Relaxed structures: Im-3m Na(110) on Pmc21 AlGaN2(100) [wurtzite (11-20)]

9 cells of Na(110) on 4 of AlGaN2(100), with [1-12] along [001]; the film is strained by +0.0% and −0.7% in the plane and +0.5% along its normal. The learned potential PET-MAD placed the film on the substrate, for up to three pairs of terminations. DFT then relaxed up to 6 Å on each side of the interface, with the rest of the substrate held and the rest of the film rigid, and the same atoms of each slab alone.

The interface (Al48Ga48N96Na36), relaxed in r2SCAN+rVV10:
228
Lattice="10.1755 0 0 0 10.8702 0 0 0 43.2" pbc="T T F"
N 3.234 1.844 7.378
N 8.322 1.844 7.378
N 0.689 3.591 7.378
N 5.777 3.591 7.378
N 3.234 7.279 7.378
N 8.322 7.279 7.378
N 0.689 9.027 7.378
N 5.777 9.027 7.378
Al 4.994 1.993 7.589
Al 10.082 1.993 7.589
Al 2.449 3.441 7.593
Al 7.537 3.441 7.593
Al 4.994 7.428 7.589
Al 10.082 7.428 7.589
Al 2.449 8.876 7.593
Al 7.537 8.876 7.593
N 0.597 0.937 8.946
Ga 2.554 0.9 8.894
N 5.685 0.937 8.946
Ga 7.641 0.9 8.894
Ga 0.01 4.534 8.895
N 3.14 4.497 8.947
Ga 5.098 4.534 8.895
N 8.228 4.497 8.947
Ga 2.554 6.335 8.894
Ga 7.641 6.335 8.894
N 0.597 6.372 8.946
N 5.685 6.372 8.946
N 3.14 9.932 8.947
N 8.228 9.932 8.947
Ga 0.01 9.969 8.895
Ga 5.098 9.969 8.895
Al 0.003 1.819 10.536
N 3.195 1.842 10.512
Al 5.09 1.819 10.536
N 8.282 1.842 10.512
N 0.65 3.593 10.512
Al 2.546 3.615 10.537
N 5.737 3.593 10.512
Al 7.633 3.615 10.537
Al 0.003 7.254 10.536
N 3.195 7.277 10.512
Al 5.09 7.254 10.536
N 8.282 7.277 10.512
N 0.65 9.028 10.512
Al 2.546 9.05 10.537
N 5.737 9.028 10.512
Al 7.633 9.05 10.537
N 0.588 0.94 12.089
Ga 2.547 0.913 12.086
N 5.676 0.94 12.089
Ga 7.635 0.913 12.086
Ga 0.004 4.521 12.086
N 3.132 4.494 12.09
Ga 5.091 4.521 12.086
N 8.22 4.494 12.09
Ga 2.547 6.348 12.086
Ga 7.635 6.348 12.086
N 0.588 6.375 12.089
N 5.676 6.375 12.089
N 3.132 9.929 12.09
N 8.22 9.929 12.09
Ga 0.004 9.956 12.086
Ga 5.091 9.956 12.086
Al 0 1.816 13.655
Al 5.088 1.816 13.655
N 3.199 1.854 13.655
N 8.287 1.854 13.655
N 0.655 3.581 13.655
Al 2.544 3.619 13.655
N 5.743 3.581 13.655
Al 7.631 3.619 13.655
Al 0 7.251 13.655
N 3.199 7.289 13.655
Al 5.088 7.251 13.655
N 8.287 7.289 13.655
N 0.655 9.017 13.655
N 5.743 9.017 13.655
Al 2.544 9.054 13.655
Al 7.631 9.054 13.655
N 0.58 0.944 15.225
Ga 2.542 0.915 15.225
N 5.668 0.944 15.225
Ga 7.629 0.915 15.225
N 3.124 4.491 15.225
Ga 5.086 4.52 15.225
N 8.212 4.491 15.225
Ga 10.173 4.52 15.225
N 0.58 6.379 15.225
Ga 2.542 6.35 15.225
N 5.668 6.379 15.225
Ga 7.629 6.35 15.225
N 3.124 9.926 15.225
N 8.212 9.926 15.225
Ga 5.086 9.955 15.225
Ga 10.173 9.955 15.225
Al 0 1.816 16.796
Al 5.088 1.816 16.796
N 3.199 1.854 16.796
N 8.287 1.854 16.796
N 0.655 3.581 16.796
Al 2.544 3.619 16.796
N 5.743 3.581 16.796
Al 7.631 3.619 16.796
Al 0 7.251 16.796
N 3.199 7.289 16.796
Al 5.088 7.251 16.796
N 8.287 7.289 16.796
N 0.655 9.017 16.796
N 5.743 9.017 16.796
Al 2.544 9.054 16.796
Al 7.631 9.054 16.796
N 0.58 0.944 18.367
Ga 2.542 0.915 18.367
N 5.668 0.944 18.367
Ga 7.629 0.915 18.367
N 3.124 4.491 18.367
Ga 5.086 4.52 18.367
N 8.212 4.491 18.367
Ga 10.173 4.52 18.367
N 0.58 6.379 18.367
Ga 2.542 6.35 18.367
N 5.668 6.379 18.367
Ga 7.629 6.35 18.367
N 3.124 9.926 18.367
N 8.212 9.926 18.367
Ga 5.086 9.955 18.367
Ga 10.173 9.955 18.367
Al 5.091 1.81 19.937
N 8.281 1.847 19.947
Al 10.168 1.816 19.941
N 3.198 1.855 19.929
N 0.652 3.583 19.941
Al 2.544 3.623 19.94
N 5.74 3.581 19.933
Al 7.631 3.614 19.936
Al 0.002 7.253 19.935
N 3.189 7.276 19.947
Al 5.08 7.256 19.939
N 8.286 7.292 19.932
N 0.657 9.02 19.932
Al 2.552 9.047 19.938
N 5.733 9.022 19.944
Al 7.621 9.059 19.939
Ga 2.537 0.905 21.467
N 5.671 0.94 21.497
Ga 7.624 0.909 21.529
N 0.576 0.951 21.52
N 3.124 4.491 21.512
Ga 5.08 4.525 21.48
N 8.206 4.493 21.506
Ga 10.164 4.533 21.488
Ga 2.536 6.347 21.541
N 0.575 6.382 21.503
N 5.665 6.379 21.504
Ga 7.62 6.357 21.483
N 3.127 9.921 21.503
N 8.212 9.926 21.505
Ga 5.09 9.954 21.543
Ga 10.164 9.961 21.476
N 3.206 1.879 23.045
Al 5.097 1.779 23.098
Al 10.163 1.836 23.113
N 8.287 1.852 23.111
N 0.664 3.583 23.093
Al 2.55 3.645 23.107
N 5.734 3.559 23.068
Al 7.62 3.593 23.086
N 3.192 7.249 23.121
Al 0.018 7.265 23.097
Al 5.068 7.269 23.096
N 8.298 7.319 23.071
N 0.683 9.02 23.058
Al 2.582 9.01 23.092
N 5.744 9.009 23.11
Al 7.615 9.081 23.112
Ga 2.506 0.702 24.338
Ga 4.934 4.621 24.428
Ga 10.067 4.697 24.439
Ga 7.529 6.221 24.411
Ga 10.104 10.109 24.407
N 5.655 0.895 24.598
N 8.225 4.51 24.597
N 5.698 6.315 24.584
N 0.588 6.389 24.614
N 3.159 9.902 24.603
N 8.284 9.992 24.6
Ga 7.545 0.927 24.714
N 0.675 0.968 24.661
N 3.106 4.459 24.71
Ga 2.514 6.409 24.849
Ga 5.089 9.923 24.79
Na 1.702 2.907 26.05
Na 5.251 7.362 26.584
Na 7.793 3.662 26.692
Na 2.666 9.121 26.713
Na 7.525 9.446 26.717
Na 5.245 1.315 26.838
Na 0.051 6.803 26.835
Na 9.801 0.891 26.877
Na 3.425 4.945 27.191
Na 0.937 3.969 29.591
Na 7.891 5.456 29.674
Na 4.856 10.034 29.668
Na 1.477 0.408 29.753
Na 7.938 1.656 29.756
Na 4.518 2.926 29.87
Na 1.401 7.636 29.852
Na 8.324 8.888 29.886
Na 4.683 6.528 30.008
Na 6.363 0.469 32.722
Na 2.971 1.677 32.722
Na 9.755 2.885 32.722
Na 6.363 4.092 32.722
Na 2.971 5.3 32.722
Na 9.755 6.508 32.722
Na 6.363 7.716 32.722
Na 2.971 8.924 32.722
Na 9.755 10.131 32.722
Na 1.275 0.473 35.693
Na 8.059 1.681 35.693
Na 4.667 2.889 35.693
Na 1.275 4.097 35.693
Na 8.059 5.304 35.693
Na 4.667 6.512 35.693
Na 1.275 7.72 35.693
Na 8.059 8.928 35.693
Na 4.667 10.136 35.693

The strained slab of Im-3m Na(110) alone (Na36), relaxed in r2SCAN+rVV10:
36
Lattice="10.1755 0 0 0 10.8702 0 0 0 22.4" pbc="T T F"
Na 2.732 1.636 6.741
Na 9.508 2.863 6.732
Na 6.149 7.683 6.717
Na 6.161 0.437 6.78
Na 6.132 4.095 6.792
Na 2.712 5.166 6.774
Na 9.515 6.455 6.774
Na 2.763 8.829 6.837
Na 9.488 10.086 6.797
Na 7.806 8.873 9.649
Na 1.089 0.494 9.684
Na 7.805 1.632 9.738
Na 1.058 4.091 9.711
Na 4.416 6.486 9.702
Na 1.015 7.676 9.72
Na 4.473 10.079 9.68
Na 4.4 2.884 9.773
Na 7.799 5.245 9.775
Na 6.14 0.421 12.712
Na 2.748 1.628 12.712
Na 9.532 2.836 12.712
Na 6.14 4.044 12.712
Na 2.748 5.252 12.712
Na 9.532 6.46 12.712
Na 6.14 7.667 12.712
Na 2.748 8.875 12.712
Na 9.532 10.083 12.712
Na 1.052 0.425 15.683
Na 7.836 1.632 15.683
Na 4.444 2.84 15.683
Na 1.052 4.048 15.683
Na 7.836 5.256 15.683
Na 4.444 6.464 15.683
Na 1.052 7.671 15.683
Na 7.836 8.879 15.683
Na 4.444 10.087 15.683

The interface (Al48Ga48N96Na36), relaxed in r2SCAN+rVV10:
228
Lattice="10.1755 0 0 0 10.8702 0 0 0 43.2" pbc="T T F"
N 0.616 0.947 7.356
N 5.703 0.947 7.356
N 3.158 4.485 7.356
N 8.246 4.485 7.356
N 0.616 6.382 7.356
N 5.703 6.382 7.356
N 3.158 9.92 7.356
N 8.246 9.92 7.356
Ga 2.424 0.736 7.535
Ga 7.512 0.736 7.535
Ga 4.968 4.695 7.535
Ga 10.055 4.695 7.535
Ga 2.424 6.171 7.535
Ga 7.512 6.171 7.535
Ga 4.968 10.13 7.535
Ga 10.055 10.13 7.535
Al 0.004 1.836 8.863
N 3.204 1.845 8.888
Al 5.092 1.836 8.863
N 8.291 1.845 8.888
N 0.656 3.588 8.889
Al 2.545 3.597 8.862
N 5.744 3.588 8.889
Al 7.633 3.597 8.862
Al 0.004 7.271 8.863
N 3.204 7.28 8.888
Al 5.092 7.271 8.863
N 8.291 7.28 8.888
N 0.656 9.024 8.889
Al 2.545 9.032 8.862
N 5.744 9.024 8.889
Al 7.633 9.032 8.862
Ga 2.541 0.906 10.489
Ga 7.628 0.906 10.489
N 0.579 0.953 10.465
N 5.666 0.953 10.465
N 3.122 4.481 10.464
Ga 5.083 4.528 10.489
N 8.209 4.481 10.464
Ga 10.171 4.528 10.489
Ga 2.541 6.341 10.489
Ga 7.628 6.341 10.489
N 0.579 6.388 10.465
N 5.666 6.388 10.465
N 3.122 9.916 10.464
N 8.209 9.916 10.464
Ga 5.083 9.963 10.489
Ga 10.171 9.963 10.489
Al 5.086 1.818 12.04
Al 10.174 1.818 12.04
N 3.194 1.85 12.038
N 8.282 1.85 12.038
N 0.649 3.585 12.039
Al 2.541 3.617 12.04
N 5.737 3.585 12.039
Al 7.629 3.617 12.04
N 3.194 7.285 12.038
Al 5.086 7.253 12.04
N 8.282 7.285 12.038
Al 10.174 7.253 12.04
N 0.649 9.02 12.039
N 5.737 9.02 12.039
Al 2.541 9.052 12.04
Al 7.629 9.052 12.04
N 0.58 0.944 13.608
Ga 2.542 0.915 13.608
N 5.668 0.944 13.608
Ga 7.629 0.915 13.608
N 3.124 4.491 13.608
Ga 5.086 4.52 13.608
N 8.212 4.491 13.608
Ga 10.173 4.52 13.608
N 0.58 6.379 13.608
Ga 2.542 6.35 13.608
N 5.668 6.379 13.608
Ga 7.629 6.35 13.608
N 3.124 9.926 13.608
N 8.212 9.926 13.608
Ga 5.086 9.955 13.608
Ga 10.173 9.955 13.608
Al 0 1.816 15.178
Al 5.088 1.816 15.178
N 3.199 1.854 15.178
N 8.287 1.854 15.178
N 0.655 3.581 15.178
Al 2.544 3.619 15.178
N 5.743 3.581 15.178
Al 7.631 3.619 15.178
Al 0 7.251 15.178
N 3.199 7.289 15.178
Al 5.088 7.251 15.178
N 8.287 7.289 15.178
N 0.655 9.017 15.178
N 5.743 9.017 15.178
Al 2.544 9.054 15.178
Al 7.631 9.054 15.178
N 0.58 0.944 16.749
Ga 2.542 0.915 16.749
N 5.668 0.944 16.749
Ga 7.629 0.915 16.749
N 3.124 4.491 16.749
Ga 5.086 4.52 16.749
N 8.212 4.491 16.749
Ga 10.173 4.52 16.749
N 0.58 6.379 16.749
Ga 2.542 6.35 16.749
N 5.668 6.379 16.749
Ga 7.629 6.35 16.749
N 3.124 9.926 16.749
N 8.212 9.926 16.749
Ga 5.086 9.955 16.749
Ga 10.173 9.955 16.749
Al 0 1.816 18.32
Al 5.088 1.816 18.32
N 3.199 1.854 18.32
N 8.287 1.854 18.32
N 0.655 3.581 18.32
Al 2.544 3.619 18.32
N 5.743 3.581 18.32
Al 7.631 3.619 18.32
Al 0 7.251 18.32
N 3.199 7.289 18.32
Al 5.088 7.251 18.32
N 8.287 7.289 18.32
N 0.655 9.017 18.32
N 5.743 9.017 18.32
Al 2.544 9.054 18.32
Al 7.631 9.054 18.32
N 0.585 0.94 19.889
Ga 2.544 0.917 19.891
N 5.672 0.942 19.895
Ga 7.63 0.916 19.891
Ga 0.001 4.519 19.892
N 3.131 4.499 19.883
Ga 5.089 4.518 19.893
N 8.219 4.5 19.883
N 0.585 6.374 19.888
Ga 2.543 6.353 19.891
N 5.673 6.374 19.887
Ga 7.631 6.354 19.893
N 3.131 9.932 19.884
N 8.217 9.931 19.887
Ga 0 9.955 19.892
Ga 5.089 9.956 19.893
Al 2.545 3.614 21.437
Al 7.635 3.615 21.437
Al 0.001 7.254 21.449
Al 5.091 7.256 21.449
Al 7.631 9.05 21.444
Al 2.544 9.052 21.439
N 3.194 1.845 21.462
Al 5.087 1.819 21.464
N 8.28 1.843 21.463
Al 10.173 1.817 21.451
N 0.654 3.587 21.464
N 5.744 3.587 21.465
N 3.199 7.283 21.462
N 8.285 7.281 21.467
N 0.651 9.025 21.465
N 5.739 9.029 21.468
N 0.594 0.93 23.025
N 3.135 4.504 23.016
N 8.222 4.502 23.02
N 0.59 6.362 23.025
N 5.679 6.362 23.025
N 3.141 9.936 23.018
N 8.224 9.933 23.026
Ga 2.552 0.911 23.066
N 5.675 0.943 23.051
Ga 7.63 0.906 23.067
Ga 0.004 4.516 23.07
Ga 5.091 4.514 23.066
Ga 2.546 6.345 23.058
Ga 7.635 6.346 23.07
Ga 0.006 9.956 23.074
Ga 5.097 9.964 23.078
Al 2.473 3.497 24.425
Al 7.545 3.479 24.41
Al 2.482 8.925 24.426
Al 7.558 8.932 24.445
Al 10.123 1.899 24.492
Al 5.032 7.345 24.471
Al 10.12 7.339 24.48
N 3.217 1.859 24.596
Al 5.035 1.897 24.554
N 8.314 1.859 24.588
N 0.679 3.575 24.604
N 5.759 3.588 24.612
N 3.225 7.28 24.6
N 8.312 7.288 24.607
N 0.689 9.001 24.598
N 5.763 9.005 24.606
Na 7.987 1.009 26.741
Na 2.357 1.217 26.676
Na 5.387 4.673 26.664
Na 2.543 6.573 26.741
Na 0.108 4.112 26.815
Na 5.148 9.451 26.846
Na 0.333 9.563 26.841
Na 8.04 6.878 26.915
Na 5.085 1.791 28.052
Na 10.067 1.745 29.655
Na 3.082 4.12 29.724
Na 6.26 6.807 29.831
Na 7.049 3.433 29.89
Na 9.951 5.615 29.882
Na 2.98 7.824 29.86
Na 2.987 0.283 30.042
Na 9.768 9.047 30.006
Na 6.627 10.344 29.963
Na 8.201 0.628 32.844
Na 4.809 1.836 32.844
Na 1.417 3.044 32.844
Na 8.201 4.251 32.844
Na 4.809 5.459 32.844
Na 1.417 6.667 32.844
Na 8.201 7.875 32.844
Na 4.809 9.083 32.844
Na 1.417 10.29 32.844
Na 3.113 0.632 35.815
Na 9.897 1.84 35.815
Na 6.505 3.048 35.815
Na 3.113 4.255 35.815
Na 9.897 5.463 35.815
Na 6.505 6.671 35.815
Na 3.113 7.879 35.815
Na 9.897 9.087 35.815
Na 6.505 10.294 35.815
